Relaxed crystal structures

Na2NbO2 (P63/mmc), relaxed in r2SCAN:
{"group": "P6_3/mmc", "cell": {"a": 2.991, "c": 17.921}, "sites": [["Nb", "2b", 0, 0, 0.25], ["O", "4f", "1/3", "2/3", 0.1776], ["Na", "4f", "2/3", "1/3", 0.0891]]}

Na2AuNbO2 (P-6m2), relaxed in r2SCAN:
{"group": "P-6m2", "cell": {"a": 2.96, "c": 10.808}, "sites": [["Nb", "1a", 0, 0, 0], ["O", "2h", "1/3", "2/3", 0.1207], ["Na", "2i", "2/3", "1/3", 0.2677], ["Au", "1d", "1/3", "2/3", 0.5]]}

Na2AgNbO2 (P-6m2), relaxed in r2SCAN:
{"group": "P-6m2", "cell": {"a": 2.967, "c": 10.964}, "sites": [["Nb", "1a", 0, 0, 0], ["O", "2h", "1/3", "2/3", 0.1189], ["Na", "2i", "2/3", "1/3", 0.2637], ["Ag", "1d", "1/3", "2/3", 0.5]]}

Na5Ag2Nb4O8 (P-3m1), relaxed in r2SCAN:
{"group": "P-3m1", "cell": {"a": 2.956, "c": 30.606}, "sites": [["Na", "1a", 0, 0, 0], ["O", "2d", "1/3", "2/3", 0.0514], ["Nb", "2d", "2/3", "1/3", 0.094], ["O", "2d", "1/3", "2/3", 0.1366], ["Na", "2c", 0, 0, 0.188], ["O", "2d", "2/3", "1/3", 0.2394], ["Nb", "2d", "1/3", "2/3", 0.282], ["O", "2d", "2/3", "1/3", 0.3247], ["Na", "2c", 0, 0, 0.3766], ["Ag", "2d", "2/3", "1/3", 0.4607]]}

Na2InNbO2 (P-6m2), relaxed in r2SCAN:
{"group": "P-6m2", "cell": {"a": 3.04, "c": 11.229}, "sites": [["Nb", "1a", 0, 0, 0], ["O", "2h", "1/3", "2/3", 0.1144], ["Na", "2i", "2/3", "1/3", 0.255], ["In", "1d", "1/3", "2/3", 0.5]]}
